Relaxed structures: P63/mmc AuSn(10-11) on P4/mmm TiAlN2(001) [rock salt (100)]

3 cells of AuSn(10-11) on 10 of TiAlN2(001), with [01-1-1] along [130]; the film is strained by +0.5% and −2.9% in the plane and +1.8% along its normal. The learned potential PET-MAD placed the film on the substrate, for up to three pairs of terminations. DFT then relaxed up to 6 Å on each side of the interface, with the rest of the substrate held and the rest of the film rigid, and the same atoms of each slab alone.

The interface (30 Al, 24 Au, 60 N, 24 Sn and 30 Ti atoms), relaxed in r2SCAN+rVV10:
168
Lattice="2.9234 8.7701 0 -8.7701 2.9234 0 0 0 38.4" pbc="T T F"
N -1.466 1.462 7.238
N -7.313 4.385 7.238
N -4.39 4.386 7.238
N -1.466 4.385 7.238
N 1.457 4.386 7.238
N -4.39 7.309 7.238
N -1.466 7.309 7.238
N 1.457 7.309 7.238
N -4.39 10.232 7.238
N -1.466 10.232 7.238
Al 0 0.003 7.325
Al -5.847 2.926 7.325
Al -2.924 2.926 7.325
Al 0 2.926 7.325
Al -5.847 5.849 7.325
Al -2.924 5.849 7.325
Al 0 5.849 7.325
Al -5.847 8.773 7.325
Al -2.924 8.773 7.325
Al 0 8.773 7.325
N -0.001 0 9.402
Ti -4.385 1.462 9.396
Ti -1.462 1.462 9.396
N -5.847 2.923 9.402
N -2.924 2.923 9.402
N -0.001 2.923 9.402
Ti -7.309 4.385 9.396
Ti -4.386 4.385 9.396
Ti -1.462 4.385 9.396
Ti 1.461 4.385 9.396
N -5.847 5.846 9.402
N -2.924 5.846 9.402
N -0.001 5.846 9.402
Ti -4.386 7.308 9.396
Ti -1.462 7.308 9.396
Ti 1.461 7.308 9.396
N -5.847 8.77 9.402
N -2.924 8.77 9.402
N -0.001 8.77 9.402
Ti -4.386 10.232 9.396
Al 0 0 11.481
N -4.385 1.462 11.481
N -1.462 1.462 11.481
Al -5.847 2.923 11.481
Al -2.923 2.923 11.481
Al 0 2.923 11.481
N -7.308 4.385 11.481
N -4.385 4.385 11.481
N -1.462 4.385 11.481
N 1.462 4.385 11.481
Al -5.847 5.847 11.481
Al -2.923 5.847 11.481
Al 0 5.847 11.481
N -4.385 7.308 11.481
N -1.462 7.308 11.481
N 1.462 7.308 11.481
Al -5.847 8.77 11.481
Al -2.923 8.77 11.481
Al 0 8.77 11.481
N -4.385 10.232 11.481
Ti -1.465 1.463 13.589
N -5.85 2.926 13.552
N -2.928 2.925 13.555
N -0.006 2.921 13.554
Ti -7.311 4.39 13.588
Ti -4.396 4.385 13.586
Ti -1.457 4.385 13.585
Ti 1.454 4.379 13.588
N -2.926 5.844 13.551
N -0.002 5.845 13.553
N -5.849 5.85 13.552
Ti -4.387 7.309 13.584
Ti -1.464 7.31 13.59
Ti 1.458 7.303 13.589
N -5.847 8.771 13.558
N -2.926 8.769 13.553
N -0.001 8.77 13.556
N 2.921 8.768 13.563
Ti -4.379 10.238 13.584
Ti -1.468 10.23 13.591
N -4.405 4.396 15.648
N -1.481 1.457 15.656
Al -8.755 2.923 15.689
Al -5.865 2.925 15.721
Al -2.932 2.923 15.697
Al -0.01 2.921 15.716
N -7.317 4.399 15.673
N -1.474 4.383 15.66
N 1.45 4.382 15.666
Al -2.929 5.845 15.691
Al -0.002 5.82 15.706
Al -5.869 5.856 15.712
N -4.379 7.308 15.652
N -1.459 7.297 15.651
N 1.457 7.289 15.661
Al -5.832 8.77 15.688
Al -2.936 8.791 15.704
Al -0.005 8.771 15.694
N -4.372 10.242 15.662
N -1.467 10.231 15.666
N -2.95 2.929 17.649
N -5.817 8.768 17.612
N 2.907 8.772 17.616
N -5.856 2.945 17.682
N -0.041 2.919 17.668
N -0.012 5.833 17.684
N -5.861 5.867 17.678
N -2.927 5.851 17.657
N 0 8.732 17.653
N -2.914 8.773 17.657
Ti -1.482 1.464 17.836
Ti -4.387 4.385 17.8
Ti -1.473 7.313 17.784
Ti 1.461 7.292 17.798
Ti -7.322 4.386 17.923
Ti -1.473 4.396 17.904
Ti 1.453 4.376 17.894
Ti -4.391 7.314 17.861
Ti -1.478 10.228 17.89
Ti -4.375 10.233 17.958
Au -8.55 2.982 20.369
Sn -6.563 8.812 20.403
Sn -2.702 1.237 20.469
Sn -4.554 5.007 20.549
Sn 0.66 2.823 20.575
Au -1.82 3.989 20.639
Au -3.989 7.806 20.607
Sn -1.494 6.703 20.707
Sn -3.161 10.439 20.672
Au 0.824 7.752 21.924
Au -4.035 2.891 22.256
Au -6.01 6.673 22.263
Sn 0.003 0.011 23.374
Au 0.578 2.744 23.522
Sn -1.902 3.986 23.546
Sn -3.835 7.827 23.496
Au -3.282 10.55 23.549
Au -1.254 6.71 23.583
Sn 1.322 5.592 23.846
Sn -0.603 9.421 23.9
Sn -5.562 4.523 23.991
Au -1.345 1.793 25.265
Au -3.294 5.691 25.265
Au -5.243 9.589 25.265
Sn 0.847 2.886 26.618
Sn -1.102 6.784 26.618
Sn -3.051 10.681 26.618
Au -5.341 4.666 26.852
Au 1.48 5.641 26.852
Au -0.469 9.539 26.852
Sn -2.773 3.515 27.04
Sn -4.721 7.413 27.04
Sn 2.1 8.387 27.04
Au -7.419 3.626 28.418
Au -0.597 4.6 28.418
Au -2.546 8.498 28.418
Sn -5.186 4.725 29.725
Sn 1.636 5.699 29.725
Sn -0.313 9.597 29.725
Au -2.646 3.561 29.986
Au -4.595 7.458 29.986
Au 2.226 8.433 29.986
Sn -0.208 2.349 30.317
Sn -2.157 6.247 30.317
Sn -4.106 10.145 30.317
Au -4.84 2.461 31.232
Au -6.789 6.359 31.232
Au 0.033 7.333 31.232

The strained slab of P63/mmc AuSn(10-11) alone (24 Au and 24 Sn atoms), relaxed in r2SCAN+rVV10:
48
Lattice="2.9234 8.7701 0 -8.7701 2.9234 0 0 0 24" pbc="T T F"
Sn -2.516 1.197 6.488
Sn -4.467 5.093 6.488
Sn -6.413 8.989 6.488
Au -3.77 7.864 6.95
Sn 0.544 2.712 6.959
Au -8.64 2.993 6.95
Au -1.819 3.965 6.95
Sn -1.409 6.608 6.967
Sn -3.355 10.507 6.963
Au -4.107 2.846 8.217
Au -6.055 6.742 8.22
Au 0.766 7.716 8.214
Sn -0.02 0.027 9.732
Sn -1.968 3.926 9.733
Sn -3.916 7.823 9.733
Au 0.649 2.79 9.869
Au -1.296 6.689 9.874
Au -3.247 10.586 9.871
Sn -5.492 4.589 10.019
Sn 1.33 5.565 10.018
Sn -0.618 9.463 10.017
Au -1.398 1.783 11.493
Au -3.347 5.681 11.493
Au -5.296 9.579 11.493
Sn 0.794 2.876 12.846
Sn -1.155 6.774 12.846
Sn -3.104 10.671 12.846
Au -5.395 4.656 13.08
Au 1.427 5.631 13.08
Au -0.522 9.529 13.08
Sn -2.826 3.505 13.268
Sn -4.775 7.403 13.268
Sn 2.047 8.377 13.268
Au -7.472 3.616 14.646
Au -0.65 4.59 14.646
Au -2.599 8.488 14.646
Sn -5.239 4.715 15.952
Sn 1.582 5.689 15.952
Sn -0.366 9.587 15.952
Au -2.699 3.551 16.213
Au -4.648 7.448 16.213
Au 2.173 8.423 16.213
Sn -0.261 2.339 16.544
Sn -2.21 6.237 16.544
Sn -4.159 10.135 16.544
Au -4.893 2.451 17.46
Au -6.842 6.349 17.46
Au -0.021 7.323 17.46

The interface (30 Al, 24 Au, 60 N, 24 Sn and 30 Ti atoms), relaxed in r2SCAN+rVV10:
168
Lattice="2.9234 8.7701 0 -8.7701 2.9234 0 0 0 38.4" pbc="T T F"
N -1.466 1.462 7.406
N -7.313 4.385 7.406
N -4.39 4.386 7.406
N -1.466 4.385 7.406
N 1.457 4.386 7.406
N -4.39 7.309 7.406
N -1.466 7.309 7.406
N 1.457 7.309 7.406
N -4.39 10.232 7.406
N -1.466 10.232 7.406
Al 0 0.003 7.493
Al -5.847 2.926 7.493
Al -2.924 2.926 7.493
Al 0 2.926 7.493
Al -5.847 5.849 7.493
Al -2.924 5.849 7.493
Al 0 5.849 7.493
Al -5.847 8.773 7.493
Al -2.924 8.773 7.493
Al 0 8.773 7.493
N -0.001 0 9.571
Ti -4.385 1.462 9.565
Ti -1.462 1.462 9.565
N -5.847 2.923 9.571
N -2.924 2.923 9.571
N -0.001 2.923 9.571
Ti -7.309 4.385 9.565
Ti -4.386 4.385 9.565
Ti -1.462 4.385 9.565
Ti 1.461 4.385 9.565
N -5.847 5.846 9.571
N -2.924 5.846 9.571
N -0.001 5.846 9.571
Ti -4.386 7.308 9.565
Ti -1.462 7.308 9.565
Ti 1.461 7.308 9.565
N -5.847 8.77 9.571
N -2.924 8.77 9.571
N -0.001 8.77 9.571
Ti -4.386 10.232 9.565
Al 0 0 11.649
N -4.385 1.462 11.649
N -1.462 1.462 11.649
Al -5.847 2.923 11.649
Al -2.923 2.923 11.649
Al 0 2.923 11.649
N -7.308 4.385 11.649
N -4.385 4.385 11.649
N -1.462 4.385 11.649
N 1.462 4.385 11.649
Al -5.847 5.847 11.649
Al -2.923 5.847 11.649
Al 0 5.847 11.649
N -4.385 7.308 11.649
N -1.462 7.308 11.649
N 1.462 7.308 11.649
Al -5.847 8.77 11.649
Al -2.923 8.77 11.649
Al 0 8.77 11.649
N -4.385 10.232 11.649
N -0.003 0.01 13.727
N -5.851 2.91 13.719
N -2.91 2.931 13.723
N -0.009 2.918 13.732
N -0.003 5.83 13.722
N -5.856 5.854 13.72
N -2.923 5.854 13.725
N -5.831 8.776 13.729
N -2.931 8.766 13.734
N -0.01 8.781 13.722
Ti -4.396 10.259 13.741
Ti -1.481 1.433 13.76
Ti -4.378 1.484 13.761
Ti -7.272 4.386 13.753
Ti -4.408 4.376 13.761
Ti -1.477 4.407 13.753
Ti 1.466 4.399 13.752
Ti -4.399 7.274 13.753
Ti -1.42 7.31 13.76
Ti 1.438 7.303 13.76
N -4.378 1.48 15.834
N -1.483 1.461 15.838
Al 0.006 2.929 15.819
N -7.306 4.379 15.837
N -4.397 4.383 15.84
N -1.472 4.395 15.84
N -7.303 7.309 15.823
N -4.39 7.289 15.823
N -1.445 7.304 15.834
N 1.443 7.312 15.837
Al -5.842 8.781 15.839
Al -2.935 8.79 15.823
N -4.386 10.251 15.826
Al -5.857 2.926 15.893
Al -2.938 2.947 15.883
Al -5.856 5.838 15.894
Al -2.926 5.847 15.857
Al 0.013 5.837 15.884
Al -0.014 8.766 15.883
Al -5.842 11.679 15.865
N 0.002 2.944 17.742
N -2.927 8.765 17.738
N -2.941 5.849 17.808
N -5.83 8.758 17.753
N 2.886 8.772 17.819
Ti -1.495 1.451 17.942
N -5.85 2.937 17.865
N -2.921 2.942 17.881
N -5.852 5.849 17.871
N 0.018 5.831 17.858
N -0.012 8.785 17.891
Ti -4.41 1.485 18.008
Ti -7.312 4.359 18.035
Ti -1.471 4.416 18.017
Ti -4.377 7.316 17.951
Ti -1.416 7.315 18.02
Ti 1.459 7.298 18.042
Ti -4.389 4.392 18.099
Ti -7.305 7.306 18.061
Ti -4.414 10.282 18.128
Au -0.107 2.629 20.108
Au -3.016 9.033 20.176
Au -2.129 6.339 20.436
Au -5.912 9.196 20.39
Sn -7.948 3.005 20.854
Au -4.454 4.952 20.918
Sn -4.403 2.264 20.989
Sn -6.697 6.629 21.104
Sn 0.347 7.172 21.071
Au -1.88 1.026 21.432
Sn -1.708 4.012 21.736
Sn -4.056 7.56 22.082
Au -6.139 3.737 22.773
Au 0.699 5.173 22.98
Au -1.226 9.023 22.963
Sn -1.944 1.29 24.327
Sn -4.14 5.05 24.298
Sn -5.869 9.099 24.334
Au -8.155 3.093 24.51
Au -1.415 4.086 24.54
Sn -7.54 5.831 24.692
Au -3.207 7.872 24.664
Sn -0.688 6.808 24.76
Sn -2.689 10.634 24.809
Au -3.399 3.006 26.117
Au -5.348 6.904 26.117
Au 1.473 7.878 26.117
Sn -8.052 3.107 27.534
Sn -1.231 4.081 27.534
Sn -3.179 7.979 27.534
Au -5.461 1.969 27.715
Au -7.409 5.867 27.715
Au -0.588 6.841 27.715
Sn -4.838 4.72 27.891
Sn -6.787 8.618 27.891
Sn 0.035 9.592 27.891
Au -0.724 1.898 29.318
Au -2.673 5.796 29.318
Au -4.622 9.694 29.318
Sn -5.372 1.99 30.685
Au -4.928 4.649 30.726
Sn -7.321 5.888 30.685
Sn -0.5 6.863 30.685
Au -6.877 8.547 30.726
Au -0.056 9.521 30.726
Sn -2.28 3.551 31.063
Sn -4.229 7.449 31.063
Sn 2.593 8.424 31.063

The strained slab of P63/mmc AuSn(10-11) alone (24 Au and 24 Sn atoms), relaxed in r2SCAN+rVV10:
48
Lattice="2.9234 8.7701 0 -8.7701 2.9234 0 0 0 24" pbc="T T F"
Au -0.051 2.316 6.539
Au -2 6.213 6.539
Au -3.949 10.111 6.539
Sn -4.654 2.451 7.371
Sn -6.603 6.349 7.371
Sn 0.218 7.323 7.371
Au -2.224 1.229 7.864
Au -4.173 5.127 7.864
Au -6.122 9.025 7.864
Sn -8.469 2.979 7.99
Sn -1.648 3.953 7.99
Sn -3.597 7.851 7.99
Au -6.273 4.078 9.297
Au 0.548 5.053 9.297
Au -1.401 8.95 9.297
Sn -2.123 1.283 10.729
Sn -4.072 5.181 10.729
Sn -6.021 9.079 10.729
Au -8.288 3.071 10.927
Au -1.466 4.046 10.927
Au -3.415 7.944 10.927
Sn -5.675 1.941 11.072
Sn -7.624 5.839 11.072
Sn -0.803 6.813 11.072
Au -3.514 3.026 12.502
Au -5.463 6.924 12.502
Au 1.359 7.899 12.502
Sn -8.166 3.127 13.919
Sn -1.345 4.101 13.919
Sn -3.294 7.999 13.919
Au -5.575 1.989 14.1
Au -7.524 5.887 14.1
Au -0.703 6.862 14.1
Sn -4.952 4.741 14.276
Sn 1.869 5.715 14.276
Sn -0.08 9.613 14.276
Au -0.838 1.919 15.703
Au -2.787 5.817 15.703
Au -4.736 9.715 15.703
Sn -5.487 2.011 17.07
Au -5.043 4.67 17.111
Au 1.778 5.644 17.111
Sn -7.436 5.909 17.07
Sn -0.614 6.883 17.07
Au -0.171 9.542 17.111
Sn -2.394 3.572 17.448
Sn -4.343 7.47 17.448
Sn 2.478 8.444 17.448

The interface (30 Al, 24 Au, 60 N, 24 Sn and 30 Ti atoms), relaxed in r2SCAN+rVV10:
168
Lattice="2.9234 8.7701 0 -8.7701 2.9234 0 0 0 38.4" pbc="T T F"
N -5.852 2.923 7.245
N -2.929 2.923 7.245
N -0.005 2.923 7.245
N -5.852 5.846 7.245
N -2.929 5.846 7.245
N -0.005 5.846 7.245
N -5.852 8.77 7.245
N -2.929 8.77 7.245
N -0.005 8.77 7.245
N 2.918 8.77 7.245
Ti -1.467 1.46 7.295
Ti -7.314 4.384 7.295
Ti -4.39 4.384 7.295
Ti -1.467 4.384 7.295
Ti 1.457 4.384 7.295
Ti -4.39 7.307 7.295
Ti -1.467 7.307 7.295
Ti 1.457 7.307 7.295
Ti -4.39 10.23 7.295
Ti -1.467 10.23 7.295
Al 0 0 9.302
N -4.386 1.462 9.302
N -1.463 1.462 9.302
Al -5.846 2.923 9.302
Al -2.923 2.923 9.302
Al 0 2.924 9.302
N -7.31 4.385 9.302
N -4.386 4.385 9.302
N -1.463 4.385 9.302
N 1.46 4.385 9.302
Al -5.846 5.847 9.302
Al -2.923 5.847 9.302
Al 0 5.847 9.302
N -4.386 7.308 9.302
N -1.463 7.308 9.302
N 1.46 7.309 9.302
Al -5.846 8.77 9.302
Al -2.923 8.77 9.302
Al 0 8.77 9.302
N -4.386 10.232 9.302
N 0 0 11.382
Ti -4.385 1.462 11.382
Ti -1.462 1.462 11.382
N -5.847 2.923 11.382
N -2.923 2.923 11.382
N 0 2.923 11.382
Ti -7.308 4.385 11.382
Ti -4.385 4.385 11.382
Ti -1.462 4.385 11.382
Ti 1.462 4.385 11.382
N -5.847 5.847 11.382
N -2.923 5.847 11.382
N 0 5.847 11.382
Ti -4.385 7.308 11.382
Ti -1.462 7.308 11.382
Ti 1.462 7.308 11.382
N -5.847 8.77 11.382
N -2.923 8.77 11.382
N 0 8.77 11.382
Ti -4.385 10.232 11.382
N -1.456 1.466 13.471
Al -8.764 2.922 13.508
Al -5.843 2.918 13.495
Al -2.933 2.923 13.508
Al 0.002 2.918 13.514
N -7.315 4.387 13.465
N -4.375 4.385 13.465
N -1.464 4.383 13.473
N 1.455 4.393 13.468
Al -5.843 5.847 13.488
Al -2.931 5.853 13.508
Al 0.002 5.851 13.501
N -4.38 7.317 13.471
N -1.471 7.301 13.472
N 1.465 7.308 13.468
Al -5.841 8.78 13.506
Al -2.926 8.77 13.516
Al -0.006 8.767 13.488
N -4.386 10.228 13.472
N -1.464 10.227 13.467
N -5.843 2.916 15.492
N -5.845 5.855 15.482
N -5.842 8.786 15.548
N -0.004 8.768 15.484
Ti -1.482 1.414 15.625
N -8.76 2.929 15.558
N -2.925 2.919 15.553
N -0.002 2.922 15.557
Ti -1.478 4.404 15.609
N -2.93 5.849 15.563
N -0.005 5.843 15.556
Ti -7.283 7.326 15.628
N -2.929 8.768 15.58
Ti -7.264 4.388 15.652
Ti -4.42 4.387 15.667
Ti -4.408 7.292 15.661
Ti -1.443 7.327 15.659
Ti 1.445 7.311 15.659
Ti -1.456 10.226 15.671
Ti -4.379 10.252 15.666
Al -0.006 2.931 17.633
N -1.487 4.326 17.643
N -7.283 4.462 17.648
N -1.421 1.469 17.665
Al -2.898 2.893 17.743
N -4.378 4.363 17.664
N 1.423 4.402 17.658
N -4.437 7.322 17.675
N -1.486 7.261 17.68
N 1.457 7.33 17.677
N -1.4 10.206 17.673
N -4.364 10.267 17.68
Al -8.759 2.948 17.849
Al -2.946 5.826 17.836
Al -0.028 5.826 17.842
Al -2.932 8.756 17.838
Al -5.848 8.815 17.913
Al -5.798 2.933 18.092
Al -5.911 5.92 18.055
Al 0.02 8.732 18.118
Sn -8.018 3.573 20.503
Au -5.262 3.043 20.631
Sn -0.384 5.334 20.575
Sn -3.941 5.518 20.59
Au -6.511 6.224 20.626
Sn -2.704 8.894 20.581
Sn -2.674 2.106 20.728
Au 0.137 8.179 20.68
Sn -6.22 9.169 20.761
Au -0.252 2.887 21.818
Au -2.076 6.769 22.263
Au -4.154 10.455 22.332
Sn -4.861 2.828 23.518
Au -4.29 5.559 23.511
Sn -6.917 6.658 23.491
Au -2.248 1.764 23.555
Sn 0.065 7.795 23.605
Au -6.236 9.384 23.654
Sn -8.497 3.526 23.899
Sn -1.605 4.487 23.876
Sn -3.621 8.302 24.033
Au -6.245 4.6 25.302
Au 0.576 5.575 25.302
Au -1.373 9.473 25.302
Sn -2.105 1.795 26.656
Sn -4.053 5.693 26.656
Sn -6.002 9.591 26.656
Au -8.293 3.576 26.89
Au -1.472 4.55 26.89
Au -3.421 8.448 26.89
Sn -5.724 2.424 27.078
Sn 1.097 3.399 27.078
Sn -0.851 7.297 27.078
Au -3.549 3.51 28.456
Au -5.498 7.408 28.456
Au 1.324 8.382 28.456
Sn -8.137 3.634 29.762
Sn -1.316 4.609 29.762
Sn -3.265 8.506 29.762
Au -5.597 2.47 30.023
Au -7.546 6.368 30.023
Au -0.725 7.342 30.023
Sn -3.159 1.258 30.354
Sn -5.108 5.156 30.354
Sn 1.713 6.131 30.354
Au -0.97 2.345 31.27
Au -2.919 6.242 31.27
Au -4.868 10.14 31.27
